Crystal record: Ga4SnSe8 (R3m)

Ga4SnSe8 was modelled from In4SnSe8 (R3m; itself a constructed crystal) by replacing In by Ga.

How was it computed?
We optimised the atoms and lattice with plane-wave r2SCAN in VASP, keeping the symmetry. We then ran the hybrid HSE06 (VASP) on the result. For comparison we relaxed it with PBEsol (GPAW) and the machine-learned potential PET-MAD-S 1.6.

Computing times, on virtual CPUs of a shared Intel Xeon server
Method | k-points | One run
r2SCAN (VASP) | 5×5×5 | not given
r2SCAN (GPAW) | 5×5×5 | 8.9 min on 8 CPUs
PBEsol (GPAW) | 5×5×5 | 2.8 min on 2 CPUs
r2SCAN-L (VASP) | 5×5×5 | not given
HSE06 (VASP) | 3×3×3 | not given
PET-MAD-S 1.6 | n/a | under 1 s on 1 CPU
One run is the wall time to compute the 13-atom cell from scratch, at fixed geometry with those k-points, plus any analysis of its bands, orbitals and charges, which differs between methods.

A machine-learned potential finds that this structure, once disturbed, distorts and gains at least 32 meV per atom. The density of states is a broadened average over interpolated bands, and can be 20% or more from the value at the Fermi level itself.

Where are the atoms?
The crystal is trigonal, R3m (No. 160, hexagonal axes), with a = 7.560 Å, c = 18.728 Å. Its sites are Se 3a (0, 0, 0.6163), 3a (0, 0, 0.1335), 9b (0.3204, 0.1602, 0.2824), 9b (0.5006, 0.0013, 0.1234); Ga 3a (0, 0, 0.0021), 9b (0.1849, 0.3699, 0.1993); Sn 3a (0, 0, 0.3773).

What does the calculation predict?
Property | r2SCAN | HSE06 | PBEsol | PET-MAD-S 1.6
Band gap (eV) | 0.07 | 0.44 | 0.00 | n/a
Formation energy (eV/atom) | −0.512 | n/a | −0.438 | −0.524
Volume per atom (Å³) | 23.77 | n/a | 23.33 | 23.64
Density of states within 0.4 eV of E_F (states/eV per atom) | n/a | n/a | 0.29 | n/a

What is known of its stability?
At 0 K, PET-MAD-S 1.6 finds it unstable against strain.